Relaxed structures: P4/nmm SrHCl(001) on P42/m PdS(001)

5 cells of SrHCl(001) on 2 of PdS(001), with [2-10] along [110]; the film is strained by −0.2% and −0.2% in the plane and +0.3% along its normal. The learned potential PET-MAD placed the film on the substrate, for up to three pairs of terminations. DFT then relaxed up to 6 Å on each side of the interface, with the rest of the substrate held and the rest of the film rigid, and the same atoms of each slab alone.

The interface (30 Cl, 30 H, 56 Pd, 56 S and 30 Sr atoms), relaxed in r2SCAN+rVV10:
202
Lattice="6.4478 6.4478 0 -6.4478 6.4478 0 0 0 56" pbc="T T F"
Pd -2.421 5.807 6.608
Pd -3.042 3.174 7.023
Pd 3.247 3.256 6.967
S -0.838 4.191 7.03
S 2.305 5.372 7.197
S -4.455 5.189 7.325
S 4.331 7.507 7.297
Pd -0.005 0.051 7.426
Pd 0.211 6.353 7.359
S -1.879 7.766 7.478
S 1.319 1.99 7.584
S 1.331 8.425 7.589
S -1.201 10.928 7.582
Pd 0.001 3.245 9.023
Pd 0.03 9.654 9.106
Pd -3.1 4.891 9.203
Pd 3.51 4.945 9.167
Pd 3.013 7.947 9.199
Pd -3.446 8.016 9.223
S 1.186 2.03 10.648
S -1.254 4.435 10.596
S 1.229 8.422 10.674
S -1.199 10.885 10.667
Pd -0.014 6.425 10.806
Pd -6.44 6.451 10.83
S 1.987 5.209 10.944
S -4.461 5.212 10.991
S -1.981 7.683 10.983
S 4.48 7.674 10.98
Pd -1.661 3.022 12.47
Pd 1.661 3.426 12.47
Pd -3.224 6.448 12.47
Pd 3.224 6.448 12.47
Pd -1.661 9.47 12.47
Pd 1.661 9.874 12.47
S -4.464 5.201 13.985
S 1.984 5.201 13.985
S -1.984 7.695 13.985
S 4.464 7.695 13.985
Pd 0 0 14.124
Pd 0 6.448 14.124
S 1.247 1.984 14.263
S -1.247 4.464 14.263
S 1.247 8.431 14.263
S -1.247 10.912 14.263
Pd 0 3.224 15.778
Pd -3.022 4.787 15.778
Pd 3.426 4.787 15.778
Pd -3.426 8.108 15.778
Pd 3.022 8.108 15.778
Pd 0 9.672 15.778
S 1.247 1.984 17.293
S -1.247 4.464 17.293
S 1.247 8.431 17.293
S -1.247 10.912 17.293
Pd 0 0 17.432
Pd 0 6.448 17.432
S -4.464 5.201 17.57
S 1.984 5.201 17.57
S -1.984 7.695 17.57
S 4.464 7.695 17.57
Pd -1.661 3.022 19.085
Pd 1.661 3.426 19.085
Pd -3.224 6.448 19.085
Pd 3.224 6.448 19.085
Pd -1.661 9.47 19.085
Pd 1.661 9.874 19.085
S -4.464 5.201 20.601
S 1.984 5.201 20.601
S -1.984 7.695 20.601
S 4.464 7.695 20.601
Pd 0 0 20.739
Pd 0 6.448 20.739
S 1.247 1.984 20.878
S -1.247 4.464 20.878
S 1.247 8.431 20.878
S -1.247 10.912 20.878
Pd 0 3.224 22.393
Pd -3.022 4.787 22.393
Pd 3.426 4.787 22.393
Pd -3.426 8.108 22.393
Pd 3.022 8.108 22.393
Pd 0 9.672 22.393
S 1.243 1.965 23.886
S -1.242 4.487 23.88
S 1.238 8.438 23.921
S -1.238 10.909 23.919
Pd -0.012 6.467 24.026
Pd 0.011 12.882 24.023
S -4.452 5.202 24.228
S 1.978 5.226 24.155
S -1.997 7.702 24.232
S 4.467 7.669 24.156
Pd -1.513 2.984 25.609
Pd 1.502 3.471 25.619
Pd 3.217 6.452 25.693
Pd -1.511 9.456 25.732
Pd 1.498 9.902 25.729
Pd -3.229 6.455 25.775
S 1.974 5.185 27.171
S 4.454 7.726 27.174
S -4.496 5.174 27.286
S -1.97 7.742 27.288
S 1.173 2.07 27.495
S -1.203 4.415 27.455
Pd 6.384 6.426 27.473
Pd 0.047 6.491 27.464
S 1.159 8.552 27.675
S -1.175 10.812 27.68
Pd 3.186 3.332 27.962
Pd 3.244 9.593 27.952
Pd -0.066 3.228 28.999
Cl 3.116 6.469 30.604
Cl 0.537 1.424 30.688
Cl -0.748 5.061 30.673
Cl -2.075 8.999 30.716
Cl 1.851 10.391 30.72
Sr 0.562 7.778 31.588
Sr -0.779 11.611 31.59
Sr -2.097 2.574 31.739
Sr 1.876 3.923 31.747
Sr -3.332 6.468 31.703
H -1.366 7.084 33.047
H -0.111 3.248 33.111
H -2.686 4.546 33.111
H 3.792 4.551 33.098
H -5.301 5.859 33.05
H 1.179 5.852 33.075
H 5.049 7.093 33.074
H -3.979 8.396 33.112
H 2.437 8.392 33.096
H -0.112 9.694 33.053
Sr 0.527 1.311 34.484
Sr -0.747 5.184 34.485
Sr 3.115 6.473 34.485
Sr -2.023 9.043 34.458
Sr 1.803 10.348 34.455
Cl -2.044 2.603 35.515
Cl 1.824 3.893 35.515
Cl -3.334 6.472 35.515
Cl 0.535 7.761 35.515
Cl -0.755 11.63 35.515
Cl 0.535 1.314 37.577
Cl -0.755 5.182 37.577
Cl 3.114 6.472 37.577
Cl -2.044 9.051 37.577
Cl 1.824 10.341 37.577
Sr -2.044 2.603 38.614
Sr 1.824 3.893 38.614
Sr -3.334 6.472 38.614
Sr 0.535 7.761 38.614
Sr -0.755 11.63 38.614
H -0.11 3.248 40.027
H -2.689 4.538 40.027
H 3.759 4.538 40.027
H -5.268 5.827 40.027
H 1.18 5.827 40.027
H -1.399 7.117 40.027
H 5.048 7.117 40.027
H -3.979 8.406 40.027
H 2.469 8.406 40.027
H -0.11 9.696 40.027
Sr 0.535 1.314 41.439
Sr -0.755 5.182 41.439
Sr 3.114 6.472 41.439
Sr -2.044 9.051 41.439
Sr 1.824 10.341 41.439
Cl -2.044 2.603 42.477
Cl 1.824 3.893 42.477
Cl -3.334 6.472 42.477
Cl 0.535 7.761 42.477
Cl -0.755 11.63 42.477
Cl 0.535 1.314 44.539
Cl -0.755 5.182 44.539
Cl 3.114 6.472 44.539
Cl -2.044 9.051 44.539
Cl 1.824 10.341 44.539
Sr -2.044 2.596 45.594
Sr 1.825 3.886 45.594
Sr -3.333 6.465 45.594
Sr 0.535 7.755 45.594
Sr -0.754 11.623 45.594
H -0.106 3.244 46.994
H -2.689 4.534 46.993
H 3.763 4.533 46.994
H -5.264 5.823 46.994
H 1.18 5.824 46.993
H -1.396 7.112 46.994
H 5.048 7.113 46.993
H -3.978 8.403 46.993
H 2.473 8.402 46.994
H -0.11 9.692 46.993
Sr 0.539 1.312 48.397
Sr -0.75 5.18 48.397
Sr 3.118 6.47 48.397
Sr -2.04 9.049 48.397
Sr 1.829 10.339 48.397
Cl -2.037 2.601 49.519
Cl 1.832 3.89 49.519
Cl -3.326 6.47 49.519
Cl 0.543 7.759 49.519
Cl -0.747 11.628 49.519

The strained slab of P4/nmm SrHCl(001) alone (30 Cl, 30 H and 30 Sr atoms), relaxed in r2SCAN+rVV10:
90
Lattice="6.4478 6.4478 0 -6.4478 6.4478 0 0 0 32" pbc="T T F"
Cl 0.526 1.328 6.506
Cl -0.764 5.197 6.506
Cl 3.105 6.486 6.506
Cl -2.054 9.065 6.506
Cl 1.815 10.355 6.506
Sr -2.054 2.618 7.626
Sr 1.815 3.908 7.626
Sr -3.343 6.487 7.626
Sr 0.525 7.776 7.626
Sr -0.764 11.645 7.626
H -0.122 3.261 9.032
H -2.701 4.55 9.031
H 3.747 4.55 9.032
H -5.28 5.84 9.032
H 1.168 5.839 9.031
H -1.412 7.129 9.032
H 5.037 7.129 9.031
H -3.99 8.419 9.031
H 2.457 8.419 9.032
H -0.121 9.708 9.031
Sr 0.525 1.326 10.435
Sr -0.765 5.195 10.435
Sr 3.104 6.485 10.435
Sr -2.054 9.064 10.435
Sr 1.814 10.353 10.435
Cl -2.055 2.614 11.49
Cl 1.813 3.903 11.49
Cl -3.345 6.482 11.49
Cl 0.524 7.772 11.49
Cl -0.766 11.641 11.49
Cl 0.524 1.324 13.552
Cl -0.766 5.193 13.552
Cl 3.103 6.482 13.552
Cl -2.055 9.061 13.552
Cl 1.814 10.351 13.552
Sr -2.055 2.614 14.589
Sr 1.813 3.903 14.589
Sr -3.345 6.482 14.589
Sr 0.524 7.772 14.589
Sr -0.766 11.641 14.589
H -0.121 3.258 16.002
H -2.7 4.548 16.002
H 3.748 4.548 16.002
H -5.279 5.838 16.002
H 1.169 5.838 16.002
H -1.41 7.127 16.002
H 5.037 7.127 16.002
H -3.99 8.417 16.002
H 2.458 8.417 16.002
H -0.121 9.706 16.002
Sr 0.524 1.324 17.414
Sr -0.766 5.193 17.414
Sr 3.103 6.482 17.414
Sr -2.055 9.061 17.414
Sr 1.814 10.351 17.414
Cl -2.055 2.614 18.451
Cl 1.813 3.903 18.451
Cl -3.345 6.482 18.451
Cl 0.524 7.772 18.451
Cl -0.766 11.641 18.451
Cl 0.524 1.324 20.513
Cl -0.766 5.193 20.513
Cl 3.103 6.482 20.513
Cl -2.055 9.061 20.513
Cl 1.814 10.351 20.513
Sr -2.055 2.607 21.568
Sr 1.814 3.896 21.568
Sr -3.344 6.476 21.568
Sr 0.525 7.765 21.568
Sr -0.765 11.634 21.568
H -0.117 3.254 22.969
H -2.7 4.545 22.968
H 3.752 4.544 22.969
H -5.275 5.833 22.969
H 1.169 5.834 22.968
H -1.406 7.123 22.969
H 5.038 7.124 22.968
H -3.989 8.413 22.968
H 2.462 8.412 22.969
H -0.121 9.703 22.968
Sr 0.528 1.322 24.372
Sr -0.761 5.191 24.372
Sr 3.107 6.48 24.372
Sr -2.051 9.059 24.372
Sr 1.818 10.349 24.372
Cl -2.047 2.611 25.494
Cl 1.821 3.901 25.494
Cl -3.337 6.48 25.494
Cl 0.532 7.77 25.494
Cl -0.758 11.638 25.494
